Relaxed surfaces of BaOsGa3 (Pm-3m)

Miller indices refer to the conventional cell with roughly a = 4.8 Å. A slab's termination, or an adsorbate's site, needn't be the most stable one. Unless it was free, the lattice is the bulk crystal's, which may come from another functional.

A (100) slab (2 Ba, 6 Ga and 2 Os atoms), relaxed in RPBE with the first 5 atoms held:
10
Lattice="4.9283 0 0 0 4.9283 0 0 0 23.1924" pbc="T T F"
Ga 2.464 0 10.364
Ga 0 2.464 10.364
Os 2.464 2.464 10.364
Ba 0 0 12.828
Ga 2.464 2.464 12.828
Ba 0 0 7.735
Ga 2.464 2.464 7.824
Os 2.464 2.464 15.156
Ga 2.464 0 15.557
Ga 0 2.464 15.557

A (100) slab (2 Ba, 6 Ga and 2 Os atoms), relaxed in RPBE with the first 5 atoms held:
10
Lattice="4.9283 0 0 0 4.9283 0 0 0 23.1924" pbc="T T F"
Ba 0 0 6.485
Ga 2.464 2.464 6.574
Ga 2.464 0 9.114
Ga 0 2.464 9.114
Os 2.464 2.464 9.114
Ga 2.464 2.464 11.591
Ba 0 0 11.91
Os 2.464 2.464 13.942
Ga 2.464 0 14.418
Ga 0 2.464 14.418

A (100) slab (2 Ba, 6 Ga and 2 Os atoms), relaxed in RPBE with the first 5 atoms held:
10
Lattice="4.9283 0 0 0 4.9283 0 0 0 23.1924" pbc="T T F"
Ga 2.464 0 6.385
Ga 0 2.464 6.385
Os 2.464 2.464 6.786
Ba 0 0 9.114
Ga 2.464 2.464 9.114
Os 2.464 2.464 11.601
Ga 2.464 0 11.719
Ga 0 2.464 11.719
Ga 2.464 2.464 14.16
Ba 0 0 14.317

A (100) slab with H added as an adsorbate (4 Ba, 12 Ga, 1 H and 4 Os atoms), relaxed in RPBE with the first 10 atoms held:
21
Lattice="4.9283 4.9283 0 -4.9283 4.9283 0 0 0 23.1924" pbc="T T F"
Ba 0 0 6.485
Ba 0 4.928 6.485
Ga -2.464 2.464 6.574
Ga 2.464 2.464 6.574
Os -2.464 2.464 9.114
Ga 0 2.464 9.114
Os 2.464 2.464 9.114
Ga -2.464 4.928 9.114
Ga 2.464 4.928 9.114
Ga 0 7.392 9.114
Ga -2.457 2.464 11.596
Ga -2.462 7.392 11.58
Ba -4.921 4.921 11.905
Ba 0.007 4.935 11.905
Os -2.443 7.392 13.928
Os -2.443 2.464 14.035
Ga 0.038 2.464 14.409
Ga -2.449 4.945 14.416
Ga 2.479 4.911 14.416
Ga 0.005 7.392 14.421
H -2.405 2.464 15.708

A (100) slab with H added as an adsorbate (4 Ba, 12 Ga, 1 H and 4 Os atoms), relaxed in RPBE with the first 10 atoms held:
21
Lattice="4.9283 4.9283 0 -4.9283 4.9283 0 0 0 23.1924" pbc="T T F"
Ga 0 2.464 6.385
Ga -2.464 4.928 6.385
Ga 2.464 4.928 6.385
Ga 0 7.392 6.385
Os -2.464 2.464 6.786
Os 2.464 2.464 6.786
Ba 0 0 9.114
Ga -2.464 2.464 9.114
Ga 2.464 2.464 9.114
Ba 0 4.928 9.114
Os 2.455 2.464 11.588
Os 2.462 7.392 11.64
Ga 0.002 2.464 11.664
Ga -2.467 4.935 11.726
Ga 2.462 4.922 11.726
Ga -0.015 7.392 11.711
Ga -2.394 2.464 14.153
Ga 2.443 2.464 14.224
Ba 0.018 4.954 14.319
Ba 0.018 9.831 14.319
H -0.738 7.392 14.775

A (100) slab with CO added as an adsorbate (4 Ba, 1 C, 12 Ga, 1 O and 4 Os atoms), relaxed in RPBE with the first 10 atoms held:
22
Lattice="4.9283 4.9283 0 -4.9283 4.9283 0 0 0 23.1924" pbc="T T F"
Ba 0 0 6.485
Ba 0 4.928 6.485
Ga -2.464 2.464 6.574
Ga 2.464 2.464 6.574
Os -2.464 2.464 9.114
Ga 0 2.464 9.114
Os 2.464 2.464 9.114
Ga -2.464 4.928 9.114
Ga 2.464 4.928 9.114
Ga 0 7.392 9.114
Ga -2.467 2.468 11.537
Ga 2.463 2.468 11.626
Ba -0.001 0.004 11.851
Ba -0.003 4.931 11.851
Os -2.467 2.47 13.867
Os 2.461 2.47 14.162
Ga -0.069 2.469 14.364
Ga -2.467 4.868 14.364
Ga 2.462 5 14.362
Ga 0.063 7.398 14.362
C 2.462 2.472 16.067
O 2.463 2.474 17.237
